Computed properties of Li4CuPBrCl (Imm2)

This crystal was derived from Li4CuNBr2 (Immm; itself a constructed crystal) by replacing 50% of the Br by Cl in an ordered pattern, then replacing N by P.

How was it computed?
The geometry is from HSE06 (our DFT code, 420 eV cutoff) under symmetry constraints. Values from r2SCAN (our DFT code) and the machine-learned potential PET-OMat-S follow a separate relaxation.

Computing times, on virtual CPUs of a shared Intel Xeon server
Method | k-points | One run
HSE06 (our DFT code) | 7×7×7 | 98 s on 6 CPUs
r2SCAN (our DFT code) | 7×7×7 | 3 min on 1 CPU
r2SCAN+D3(BJ) (our DFT code) | 7×7×7 | 2 min on 1 CPU
G0W0@r2SCAN (VASP) | 4×4×4 | not given
PET-OMat-S | n/a | under 1 s on 1 CPU
One run is the wall time to compute the 8-atom cell from scratch, at fixed geometry with those k-points, plus any analysis of its bands, orbitals and charges, which differs between methods.

A machine-learned potential finds that this structure, once disturbed, distorts and gains at least 13 meV per atom. The formation energy's elemental references include the Br2 molecule and orthorhombic P.

Where are the atoms?
The crystal is orthorhombic, Imm2 (No. 44), with a = 4.177 Å, b = 6.179 Å, c = 13.211 Å. Its sites are Li 4d (0, 0.252, 0.6454), 4d (0, 0.268, 0.3598); P 2b (1/2, 0, 0.0064); Cu 2a (0, 0, 0.9751); Cl 2b (0, 1/2, 0.1993); Br 2b (1/2, 0, 0.3087).

What does the calculation predict?
Band gap (eV): HSE06 gives 2.05, r2SCAN gives 1.28
Formation energy (eV/atom): HSE06 gives −1.082, r2SCAN gives −1.124, PET-OMat-S gives −1.043
Volume per atom (Å³): HSE06 gives 21.31, r2SCAN gives 21.10, PET-OMat-S gives 21.46
Harmonic-mean electron mass (m_e): r2SCAN gives 0.551
Harmonic-mean hole mass (m_e): r2SCAN gives 0.85

In HSE06 the gap is direct.

What is known of its stability?
At 0 K, PET-OMat-S finds it unstable, with imaginary vibration at the zone centre (down to 84i cm⁻¹).